Relaxed structures: P3121 GaPO4(10-10) on Pbca HfO2(011)

1 cell of GaPO4(10-10) on 1 of HfO2(011), with [1-210] along [100]; the film is strained by +4.0% and +2.0% in the plane and −1.6% along its normal. The learned potential PET-MAD placed the film on the substrate, for up to three pairs of terminations. DFT then relaxed up to 6 Å on each side of the interface, with the rest of the substrate held and the rest of the film rigid, and the same atoms of each slab alone.

The interface (15 Ga, 32 Hf, 124 O and 15 P atoms), relaxed in r2SCAN+rVV10:
186
Lattice="5.037 0 0 0 11.2489 0 0 0 56" pbc="T T F"
O 0.531 0.666 7.136
O 2.388 6.559 7.276
Hf 1.381 4.963 7.839
O 2.559 3.293 7.922
Hf 4.285 10.659 7.927
O 0.095 3.296 8.04
O 0.124 8.842 8.073
O 2.68 9.297 8.215
O 4.642 5.66 8.482
Hf 3.68 7.471 8.524
Hf 1.297 1.777 8.623
O 3.07 0.688 8.848
Hf 3.849 3.843 9.515
O 0.369 11.083 9.616
O 2.065 5.073 9.674
Hf 1.353 9.248 9.819
O 2.563 7.576 10.3
O 0.026 7.657 10.284
O 0.064 2.301 10.379
O 2.558 2.433 10.556
O 3.097 10.027 10.809
Hf 3.752 0.721 10.868
O 4.475 5.002 11.146
Hf 1.214 6.138 11.214
Hf 3.833 8.391 11.901
O 0.644 9.457 11.892
Hf 1.23 2.569 12.216
O 1.879 4.489 12.329
O 2.506 0.842 12.531
O 5.025 0.785 12.64
O 2.506 6.882 12.748
O 5.025 6.825 12.857
O 4.375 3.171 13.076
Hf 3.749 5.109 13.155
O 3.181 9.522 13.455
Hf 1.288 10.563 13.479
Hf 3.749 1.519 14.219
O 1.856 2.561 14.243
Hf 1.288 6.974 14.543
O 0.662 8.912 14.622
O 0.012 5.258 14.841
O 2.531 5.201 14.95
O 0.012 0.049 15.058
O 2.531 11.241 15.167
O 3.181 7.588 15.386
Hf 3.807 9.525 15.465
O 4.375 2.689 15.765
Hf 1.23 3.731 15.789
Hf 3.807 5.936 16.529
O 0.662 6.977 16.553
Hf 1.23 0.142 16.853
O 1.856 2.079 16.932
O 2.506 9.674 17.151
O 5.025 9.617 17.26
O 2.506 4.465 17.368
O 5.025 4.408 17.477
O 4.375 0.755 17.696
Hf 3.749 2.692 17.775
O 3.181 7.105 18.075
Hf 1.288 8.147 18.099
Hf 3.749 10.352 18.839
O 1.856 0.144 18.863
Hf 1.288 4.558 19.163
O 0.662 6.495 19.242
O 0.012 2.841 19.461
O 2.531 2.785 19.57
O 0.012 8.881 19.678
O 2.55 8.812 19.787
O 3.179 5.169 20.007
Hf 3.821 7.095 20.096
O 4.363 0.245 20.407
Hf 1.202 1.291 20.394
Hf 3.809 3.55 21.147
O 0.644 4.599 21.203
Hf 1.27 8.923 21.444
O 1.886 10.886 21.495
O 2.513 7.211 21.756
O 5.021 7.287 21.88
O 2.456 2.099 22.007
O 4.997 2.012 22.057
Hf 3.65 0.361 22.46
O 4.624 9.766 22.611
O 3.154 4.593 22.771
Hf 1.318 5.762 22.799
O 1.953 8.947 23.444
Hf 3.762 7.88 23.588
Hf 1.246 2.134 23.728
O 0.573 4.036 23.956
O 2.307 0.405 24.059
O 4.845 0.725 24.148
O 0.041 6.436 24.23
O 2.581 6.375 24.436
Hf 0.748 10.185 24.435
Hf 3.89 4.875 24.694
O 2.924 3.072 25.008
O 4.402 8.95 25.088
O 0.846 2.043 26.179
O 0.81 10.752 26.468
Ga 2.657 2.367 26.607
P 0.185 0.809 26.841
O 3.692 0.856 26.84
O 4.239 4.846 27.043
O 2.656 3.317 28.225
O 0.588 1.035 28.342
P 3.612 4.527 28.369
O 2.853 5.753 28.954
Ga 4.696 0.147 29.535
O 4.668 4.129 29.507
O 2.977 0.756 29.621
O 4.948 9.704 30.029
O 0.708 7.389 30.432
Ga 2.334 6.551 30.475
O 0.749 1.441 30.775
P 2.301 1.164 30.929
Ga 4.667 3.074 30.96
P 4.84 8.485 30.972
O 3.407 7.951 31.052
O 3.005 2.402 31.483
O 2.127 5.19 31.716
O 2.44 11.189 31.837
O 0.203 8.981 32.388
O 0.359 3.567 32.563
P 1.227 4.791 32.897
Ga 1.203 10.422 32.904
O 0.354 6.009 33.24
O 0.21 0.622 33.407
O 2.13 4.357 34.056
O 2.247 9.767 34.247
O 3.258 1.538 34.56
O 2.991 7.367 34.571
P 4.695 1.058 34.77
Ga 4.679 6.687 34.776
Ga 2.167 2.892 35.15
P 2.17 8.528 35.156
O 0.478 2.217 35.359
O 0.731 8.043 35.364
O 4.762 11.069 35.682
O 4.652 5.219 35.864
O 2.721 8.981 36.514
O 2.878 3.567 36.689
P 3.745 4.791 37.023
Ga 3.722 10.422 37.03
O 2.873 6.009 37.366
O 2.728 0.622 37.533
O 4.649 4.357 38.182
O 4.765 9.767 38.373
O 0.739 1.538 38.686
O 0.472 7.367 38.697
P 2.177 1.058 38.896
Ga 2.16 6.687 38.902
Ga 4.686 2.892 39.276
P 4.688 8.528 39.282
O 2.997 2.217 39.486
O 3.25 8.043 39.49
O 2.244 11.069 39.808
O 2.133 5.219 39.99
O 0.203 8.981 40.64
O 0.359 3.567 40.815
P 1.227 4.791 41.149
Ga 1.203 10.422 41.156
O 0.354 6.009 41.492
O 0.21 0.622 41.659
O 2.131 4.38 42.321
O 2.198 9.696 42.514
O 2.897 7.275 42.707
O 3.284 1.536 42.845
P 4.719 1.054 43.044
Ga 4.558 6.489 43.041
P 2.162 8.44 43.374
Ga 2.21 2.922 43.461
O 0.565 2.137 43.644
O 0.635 8.098 43.703
O 4.752 11.047 43.936
O 4.7 5.08 44.109
O 2.868 8.767 44.708
Ga 4.577 9.518 44.831
O 2.974 3.472 44.978
P 3.813 4.712 45.387
O 2.787 5.925 45.388
O 5.036 9.639 46.521
O 4.573 4.556 46.623
Ga 2.46 7.027 46.74
O 0.718 7.302 46.795
P 0.009 8.466 47.603
O 3.564 7.974 47.718
O 0.63 8.868 48.851

The strained slab of P3121 GaPO4(10-10) alone (15 Ga, 60 O and 15 P atoms), relaxed in r2SCAN+rVV10:
90
Lattice="5.037 0 0 0 11.2489 0 0 0 38.4" pbc="T T F"
O 0.474 0.516 7.38
P 0.245 1.207 8.633
O 0.98 2.588 8.829
O 3.79 1.494 9.032
Ga 2.66 2.841 9.354
O 3.707 4.431 9.511
O 0.733 0.324 9.907
P 3.389 4.582 11.005
O 2.35 3.463 11.229
O 2.913 6.014 11.289
Ga 4.826 0.158 11.366
O 3.138 0.812 11.659
O 4.618 4.312 11.947
O 4.943 9.836 12.251
O 0.644 7.478 12.626
O 0.879 1.499 12.655
Ga 2.308 6.761 12.813
P 2.413 1.156 12.961
Ga 4.795 3.023 13.194
P 4.839 8.626 13.182
O 3.387 8.155 13.338
O 3.146 2.289 13.682
O 2.407 11.138 13.815
O 2.229 5.284 13.922
O 0.308 9.046 14.581
O 0.465 3.632 14.756
P 1.333 4.856 15.09
Ga 1.309 10.487 15.097
O 0.46 6.074 15.433
O 0.316 0.687 15.6
O 2.236 4.422 16.249
O 2.353 9.832 16.44
O 3.364 1.603 16.753
O 3.097 7.432 16.764
P 4.801 1.123 16.963
Ga 4.785 6.752 16.968
Ga 2.273 2.957 17.343
P 2.276 8.593 17.349
O 0.584 2.283 17.552
O 0.837 8.108 17.557
O 4.868 11.133 17.875
O 4.757 5.284 18.057
O 2.827 9.046 18.707
O 2.983 3.632 18.882
P 3.851 4.856 19.216
Ga 3.827 10.487 19.223
O 2.979 6.074 19.559
O 2.834 0.687 19.726
O 4.754 4.422 20.375
O 4.871 9.832 20.566
O 0.845 1.603 20.879
O 0.578 7.432 20.89
P 2.283 1.123 21.089
Ga 2.266 6.752 21.094
Ga 4.792 2.957 21.469
P 4.794 8.593 21.475
O 3.102 2.283 21.678
O 3.356 8.108 21.683
O 2.349 11.133 22.001
O 2.239 5.284 22.183
O 0.308 9.046 22.833
O 0.465 3.632 23.008
P 1.333 4.856 23.342
Ga 1.309 10.487 23.349
O 0.46 6.074 23.685
O 0.316 0.687 23.852
O 2.236 4.445 24.514
O 2.304 9.761 24.706
O 3.002 7.34 24.899
O 3.39 1.601 25.038
P 4.825 1.119 25.236
Ga 4.663 6.554 25.234
P 2.268 8.505 25.567
Ga 2.316 2.987 25.654
O 0.67 2.202 25.837
O 0.741 8.163 25.896
O 4.858 11.112 26.129
O 4.806 5.145 26.302
O 2.974 8.832 26.901
Ga 4.683 9.583 27.024
O 3.079 3.537 27.17
P 3.919 4.777 27.58
O 2.892 5.99 27.581
O 0.104 9.704 28.714
O 4.679 4.621 28.816
Ga 2.566 7.092 28.933
O 0.824 7.367 28.988
P 0.115 8.531 29.796
O 3.67 8.039 29.911
O 0.736 8.933 31.044
